Relaxed structures from a DFT study of these cases:
- (cyclopentadienyl)indium adsorbed on amorphous SiO2 with 4.1 OH per nm²
- the reaction O-H* + InCp → O-In* + CpH (InCp = (cyclopentadienyl)indium) on amorphous SiO2 with 4.1 OH per nm²

They can include metastable forms and reference structures, such as a clean host or a free molecule. Learned potentials proposed many of the starting structures, and made any amorphous part.

A slab (C5H17InO60Si29), relaxed in r2SCAN+rVV10 with the first 34 atoms held:
112
Lattice="12.0481 0 0 -0.1842 12.0409 0 0 0 30" pbc="T T F"
H 6.495 8.504 6
H 1.397 2.37 6.221
H 5.891 4.253 6.189
H 11.44 11.547 6.236
O 0.269 11.59 6.618
O 0.771 2.226 6.933
O 8.161 3.645 7.092
H 10.634 4.226 7.212
Si 6.606 3.958 7.436
Si 6.571 8.685 7.449
Si 0.771 0.764 7.654
O 7.192 10.182 7.744
H 2.94 4.14 7.884
Si 9.444 3.98 8.027
O 5.941 2.668 8.148
O 7.549 7.546 8.092
O 5.076 8.57 8.086
O 2.237 0.405 8.21
O 6.488 5.182 8.481
O 9.145 0.083 8.704
O 11.695 0.874 8.784
O 9.067 5.368 8.81
O 3.884 10.753 8.875
O 9.703 2.679 8.951
Si 7.654 6.183 8.968
Si 7.948 10.878 9
Si 3.326 0.06 9.346
Si 10.2 1.178 9.301
Si 4.285 9.267 9.312
O 8.806 9.659 9.647
O 2.968 8.441 9.835
O 6.863 11.426 10.101
O 5.329 9.28 10.562
O 2.308 11.819 10.685
Si 3.021 4.298 9.33
O 3.02 5.893 9.46
O 4.471 1.164 9.661
Si 5.367 2.514 9.669
O 4.39 3.748 9.99
O 1.815 3.596 10.158
O 7.31 6.424 10.53
Si 2.85 7.02 10.574
O 6.53 2.612 10.812
O 10.346 1.092 10.902
Si 9.194 9.464 11.215
O 1.407 6.785 11.276
O 11.733 3.274 11.533
O 10.676 9.997 11.498
O 4.134 7.029 11.581
Si 1.299 3.317 11.671
O 8.995 7.953 11.712
Si 7.106 11.485 11.703
O 9.045 3.176 11.767
Si 10.458 2.365 11.909
Si 4.961 8.402 11.912
Si 7.617 2.43 12.005
Si 7.65 7.073 11.965
Si 2.005 0.286 12.139
O 7.963 0.853 12.054
O 8.174 10.353 12.106
O 1.957 1.921 12.22
O 0.322 11.802 12.358
O 6.405 7.994 12.496
O 1.683 4.578 12.648
Si 1.16 6.128 12.746
O 5.857 11.311 12.715
Si 11.424 10.585 12.802
O 3.967 9.258 12.852
O 7.921 6.016 13.146
O 11.698 6.177 13.331
O 0.248 9.341 13.345
O 2.751 11.621 13.271
O 10.735 1.837 13.399
O 7.15 2.757 13.522
O 1.96 7.177 13.715
O 10.359 11.231 13.871
Si 3.359 10.274 13.957
H 3.823 2.973 14.17
H 4.91 5.429 14.329
Si 1.159 8.458 14.362
H 7.981 10.311 14.384
Si 5.952 11.253 14.364
Si 10.335 0.71 14.475
Si 8.253 6.383 14.714
O 9.678 7.183 14.712
Si 11.176 6.601 14.845
O 7.132 10.237 14.839
O 6.252 0.706 14.933
O 8.791 0.993 14.861
Si 7.399 1.834 14.855
O 2.28 9.493 14.889
O 4.565 10.684 14.937
C 4.176 3.456 15.071
C 4.751 4.748 15.155
H 7.03 8.236 15.158
O 7.104 7.297 15.381
O 0.123 7.784 15.406
O 8.541 5.054 15.572
O 11.321 0.928 15.737
H 7.933 4.314 15.775
O 11.256 5.343 15.848
H 10.391 4.92 15.983
O 7.35 2.78 16.166
C 4.171 2.891 16.368
H 11.276 0.325 16.479
H 6.459 2.995 16.518
In 2.449 4.91 16.467
C 5.1 4.989 16.504
H 3.82 1.903 16.628
H 5.578 5.881 16.879
C 4.748 3.837 17.258
H 4.879 3.71 18.324
